Relaxed structures from a DFT study of Ta(NMe2)5 adsorbed on Ge(100)-(2×1), with one Cl on each dimer atom

They can include metastable forms and reference structures, such as a clean host or a free molecule. Learned potentials proposed many of the starting structures, and made any amorphous part.

A slab (C10Cl8Ge56H46N5Ta), relaxed in r2SCAN+rVV10 with the first 32 atoms held:
126
Lattice="11.3135 0 0 0 11.3135 0 0 0 35" pbc="T T F"
H 3.676 0.848 5.005
H 9.331 0.846 5
H 4.809 1.98 5.005
H 10.467 1.982 5
H 0.846 3.675 5
H 6.505 3.676 5.005
H 1.982 4.811 5
H 7.637 4.809 5.005
H 3.675 6.503 5
H 9.333 6.505 5.005
H 4.811 7.639 5
H 10.465 7.637 5.005
H 0.848 9.333 5.005
H 6.503 9.331 5
H 1.98 10.465 5.005
H 7.639 10.467 5
Ge 2.828 0 5.937
Ge 8.485 0 5.937
Ge 0 2.828 5.937
Ge 5.657 2.828 5.937
Ge 2.828 5.657 5.937
Ge 8.485 5.657 5.937
Ge 0 8.485 5.937
Ge 5.657 8.485 5.937
Ge 1.414 1.414 7.351
Ge 7.071 1.414 7.351
Ge 4.243 4.243 7.351
Ge 9.899 4.243 7.351
Ge 1.414 7.071 7.351
Ge 7.071 7.071 7.351
Ge 4.243 9.899 7.351
Ge 9.899 9.899 7.351
Ge 11.294 0.019 8.757
Ge 2.809 2.849 8.755
Ge 8.503 2.81 8.758
Ge 0.02 5.638 8.758
Ge 5.638 5.676 8.759
Ge 2.85 8.464 8.757
Ge 8.465 8.504 8.756
Ge 5.676 11.294 8.758
Ge 4.242 1.417 10.093
Ge 7.07 4.243 10.099
Ge 9.896 7.071 10.094
Ge 1.417 9.898 10.091
Ge 9.898 1.416 10.24
Ge 1.419 4.245 10.242
Ge 4.244 7.07 10.246
Ge 7.069 9.895 10.243
Ge 2.83 0 11.466
Ge 5.652 2.831 11.474
Ge 8.482 5.66 11.475
Ge 0.002 8.484 11.464
Ge 0.001 2.831 11.689
Ge 2.833 5.655 11.702
Ge 5.658 8.48 11.702
Ge 8.482 11.312 11.688
Ge 1.475 1.355 13.001
Ge 7.005 1.47 13.005
Ge 4.309 4.183 13.028
Ge 9.844 4.308 13.007
Ge 7.13 7.004 13.028
Ge 1.351 7.133 13.01
Ge 9.961 9.84 12.999
Ge 4.182 9.963 13.01
Ge 2.295 9.02 14.247
Ge 5.133 0.522 14.269
Ge 3.345 2.3 14.261
Ge 7.981 3.331 14.252
Ge 6.193 5.119 14.292
Ge 10.793 6.181 14.269
Ge 9.013 7.971 14.257
Ge 0.515 10.799 14.253
Cl 8.577 2.715 16.233
Cl 5.639 0.01 16.303
Cl 2.786 2.799 16.287
Cl 5.679 5.619 16.333
Cl 0.011 5.669 16.296
Cl 2.793 8.531 16.287
Cl 8.506 8.55 16.274
Cl 0.014 11.3 16.287
H 2.846 5.243 17.737
H 8.543 6.004 17.805
H 5.085 8.727 18.112
H 6.341 2.503 18.235
H 3.635 6.756 18.196
H 7.759 4.491 18.275
H 4.743 3.244 18.394
H 6.671 7.983 18.364
C 3.06 5.916 18.581
C 8.317 5.342 18.654
H 2.089 6.291 18.941
C 5.841 8.47 18.87
C 5.553 2.779 18.951
H 9.286 4.987 19.04
H 6.194 9.422 19.296
H 5.186 1.839 19.391
H 2.683 3.444 19.368
H 8.69 7.818 19.428
N 3.787 5.239 19.63
N 7.567 6.034 19.678
H 3.37 8.502 19.744
H 7.995 2.808 19.911
N 5.29 7.605 19.89
N 6.06 3.678 19.965
C 2.991 4.148 20.157
C 8.351 7.128 20.216
Ta 5.667 5.647 20.307
C 4.127 8.235 20.495
C 7.206 3.079 20.628
H 2.069 4.533 20.617
H 9.254 6.745 20.714
H 3.542 3.585 20.91
H 7.777 7.705 20.941
H 4.416 9.166 21.005
H 6.911 2.155 21.147
H 3.659 7.574 21.227
H 7.637 3.761 21.362
N 5.635 5.679 22.293
H 5.199 3.635 22.523
H 6.058 7.73 22.478
C 5.347 4.527 23.13
C 5.888 6.857 23.104
H 4.443 4.694 23.73
H 6.769 6.71 23.745
H 6.175 4.335 23.827
H 5.034 7.068 23.763

A slab (C10Cl8Ge56H46N5Ta), relaxed in r2SCAN+rVV10 with the first 32 atoms held:
126
Lattice="11.3135 0 0 0 11.3135 0 0 0 35" pbc="T T F"
H 3.676 0.848 5.005
H 9.331 0.846 5
H 4.809 1.98 5.005
H 10.467 1.982 5
H 0.846 3.675 5
H 6.505 3.676 5.005
H 1.982 4.811 5
H 7.637 4.809 5.005
H 3.675 6.503 5
H 9.333 6.505 5.005
H 4.811 7.639 5
H 10.465 7.637 5.005
H 0.848 9.333 5.005
H 6.503 9.331 5
H 1.98 10.465 5.005
H 7.639 10.467 5
Ge 2.828 0 5.937
Ge 8.485 0 5.937
Ge 0 2.828 5.937
Ge 5.657 2.828 5.937
Ge 2.828 5.657 5.937
Ge 8.485 5.657 5.937
Ge 0 8.485 5.937
Ge 5.657 8.485 5.937
Ge 1.414 1.414 7.351
Ge 7.071 1.414 7.351
Ge 4.243 4.243 7.351
Ge 9.899 4.243 7.351
Ge 1.414 7.071 7.351
Ge 7.071 7.071 7.351
Ge 4.243 9.899 7.351
Ge 9.899 9.899 7.351
Ge 11.295 0.018 8.759
Ge 2.808 2.848 8.757
Ge 8.508 2.805 8.754
Ge 0.019 5.638 8.758
Ge 5.637 5.676 8.757
Ge 2.846 8.468 8.757
Ge 8.466 8.505 8.757
Ge 5.676 11.295 8.758
Ge 4.24 1.414 10.094
Ge 7.074 4.238 10.086
Ge 9.9 7.073 10.096
Ge 1.414 9.899 10.1
Ge 9.9 1.413 10.244
Ge 1.411 4.24 10.243
Ge 4.239 7.073 10.239
Ge 7.073 9.902 10.242
Ge 2.826 0.004 11.476
Ge 5.662 2.826 11.462
Ge 8.486 5.651 11.46
Ge 11.312 8.486 11.478
Ge 8.488 -0.001 11.699
Ge -0.001 2.826 11.7
Ge 2.824 5.658 11.69
Ge 5.655 8.489 11.687
Ge 1.472 1.35 13.025
Ge 7.01 1.476 13.012
Ge 4.308 4.184 12.992
Ge 9.835 4.305 13.01
Ge 7.128 7.005 12.989
Ge 1.351 7.128 13.016
Ge 9.963 9.841 13.025
Ge 4.184 9.963 13.01
Ge 3.36 2.316 14.246
Ge 8.992 7.957 14.247
Ge 5.135 0.526 14.266
Ge 7.953 3.359 14.257
Ge 6.173 5.141 14.252
Ge 10.783 6.179 14.268
Ge 2.319 8.998 14.263
Ge 0.529 10.783 14.289
Cl 5.644 0.032 16.304
Cl 2.878 2.9 16.266
Cl 8.454 2.865 16.298
Cl 5.659 5.654 16.28
Cl 11.282 5.652 16.299
Cl 2.904 8.443 16.265
Cl 8.377 8.457 16.254
Cl 0.021 11.298 16.327
H 10.931 2.824 17.726
H 0.44 8.426 17.833
H 8.223 10.635 18.09
H 3.097 0.627 18.231
H 1.121 2.044 18.23
H 10.217 9.202 18.232
H 8.944 0.921 18.301
H 2.375 10.34 18.447
C 0.265 2.609 18.59
C 11.054 8.651 18.652
C 8.46 0.102 18.828
H 0.616 3.582 18.968
H 10.686 7.684 19.027
C 2.829 11.176 18.974
H 7.5 0.459 19.231
H 9.083 2.972 19.297
H 3.772 10.837 19.431
H 2.193 8.32 19.512
N 10.871 1.873 19.612
N 0.383 9.412 19.7
H 8.449 8.969 19.772
H 2.792 2.328 19.864
N 9.318 10.904 19.874
N 1.921 0.394 19.969
C 9.76 2.66 20.107
C 1.469 8.642 20.276
Ta 11.268 11.306 20.307
C 8.693 9.753 20.504
C 2.511 1.563 20.601
H 10.124 3.58 20.587
H 9.173 2.102 20.837
H 1.082 7.731 20.755
H 2.01 9.22 21.025
H 7.751 10.045 20.99
H 3.427 1.285 21.141
H 1.819 2.017 21.312
H 9.347 9.315 21.26
N 11.218 0.027 22.292
H 9.159 0.427 22.436
H 1.951 10.942 22.56
C 10.026 0.29 23.079
C 1.05 11.099 23.151
H 10.151 1.193 23.692
H 1.224 0.639 23.82
H 0.889 10.214 23.781
H 9.817 10.769 23.763

A slab (C10Cl8Ge56H46N5Ta), relaxed in r2SCAN+rVV10 with the first 32 atoms held:
126
Lattice="11.3135 0 0 0 11.3135 0 0 0 35" pbc="T T F"
H 3.676 0.848 5.005
H 9.331 0.846 5
H 4.809 1.98 5.005
H 10.467 1.982 5
H 0.846 3.675 5
H 6.505 3.676 5.005
H 1.982 4.811 5
H 7.637 4.809 5.005
H 3.675 6.503 5
H 9.333 6.505 5.005
H 4.811 7.639 5
H 10.465 7.637 5.005
H 0.848 9.333 5.005
H 6.503 9.331 5
H 1.98 10.465 5.005
H 7.639 10.467 5
Ge 2.828 0 5.937
Ge 8.485 0 5.937
Ge 0 2.828 5.937
Ge 5.657 2.828 5.937
Ge 2.828 5.657 5.937
Ge 8.485 5.657 5.937
Ge 0 8.485 5.937
Ge 5.657 8.485 5.937
Ge 1.414 1.414 7.351
Ge 7.071 1.414 7.351
Ge 4.243 4.243 7.351
Ge 9.899 4.243 7.351
Ge 1.414 7.071 7.351
Ge 7.071 7.071 7.351
Ge 4.243 9.899 7.351
Ge 9.899 9.899 7.351
Ge 11.293 0.019 8.758
Ge 2.808 2.849 8.758
Ge 8.504 2.809 8.756
Ge 0.019 5.637 8.755
Ge 5.637 5.676 8.759
Ge 2.848 8.466 8.756
Ge 8.464 8.505 8.758
Ge 5.674 11.296 8.757
Ge 4.242 1.415 10.097
Ge 7.071 4.24 10.095
Ge 9.898 7.068 10.092
Ge 1.416 9.899 10.094
Ge 9.898 1.416 10.241
Ge 1.413 4.245 10.242
Ge 4.24 7.072 10.242
Ge 7.066 9.901 10.241
Ge 2.827 0.001 11.473
Ge 5.658 2.826 11.473
Ge 8.485 5.655 11.469
Ge 0.003 8.478 11.464
Ge 8.479 0.004 11.689
Ge 11.31 2.833 11.694
Ge 2.826 5.66 11.697
Ge 5.651 8.487 11.694
Ge 1.472 1.359 13.009
Ge 7.01 1.474 13.02
Ge 4.304 4.184 13.008
Ge 9.836 4.306 13.017
Ge 7.128 7.01 13.003
Ge 1.351 7.133 13.02
Ge 9.956 9.835 12.988
Ge 4.176 9.96 13.019
Ge 9 7.969 14.249
Ge 0.503 10.797 14.243
Ge 5.13 0.522 14.268
Ge 3.352 2.309 14.257
Ge 7.959 3.356 14.268
Ge 6.176 5.14 14.263
Ge 10.783 6.185 14.268
Ge 2.292 9.018 14.268
Cl 5.622 0.018 16.308
Cl 11.228 -0.001 16.255
Cl 2.848 2.828 16.29
Cl 8.471 2.846 16.3
Cl 5.654 5.674 16.285
Cl 11.286 5.679 16.305
Cl 2.786 8.529 16.311
Cl 8.458 8.521 16.264
H 8.484 11.142 17.682
H 2.199 0.006 18.064
H 0.789 1.985 18.122
H 11.112 9.264 18.239
H 9.267 1.103 18.631
C 8.576 0.26 18.689
H 0.724 7.83 18.71
H 10.27 7.79 18.74
H 7.869 9.036 18.815
C 11.144 8.428 18.938
H 7.584 0.657 18.959
C 2.055 11.173 19.142
C 0.743 1.866 19.211
H 2.066 10.103 19.345
N 0.801 0.458 19.578
H 11.137 2.323 19.572
H 1.595 2.415 19.638
N 9.049 10.582 19.628
H 2.909 0.325 19.654
C 8.109 9.5 19.784
H 7.153 9.848 20.207
N 11.177 8.888 20.317
H 8.513 8.728 20.441
Ta 10.758 10.854 20.693
H 10.409 7.048 21.005
H 0.853 7.178 21.064
H 7.779 0.683 21.191
C 11.235 7.748 21.204
H 8.131 2.422 21.253
N 9.798 1.148 21.509
C 8.391 1.44 21.675
H 2.065 9.919 21.76
H 10.403 3.13 21.898
H 0.338 1.902 22.175
H 11.171 8.062 22.244
C 10.584 2.109 22.265
N 0.201 10.507 22.538
H 8.115 1.473 22.741
C 1.56 10.038 22.719
H 1.6 9.069 23.239
H 10.325 2.099 23.333
H 2.138 10.753 23.323
H 9.817 10.992 23.665
C 10.818 10.579 23.8
H 10.716 9.586 24.265
H 0.045 11.211 24.521
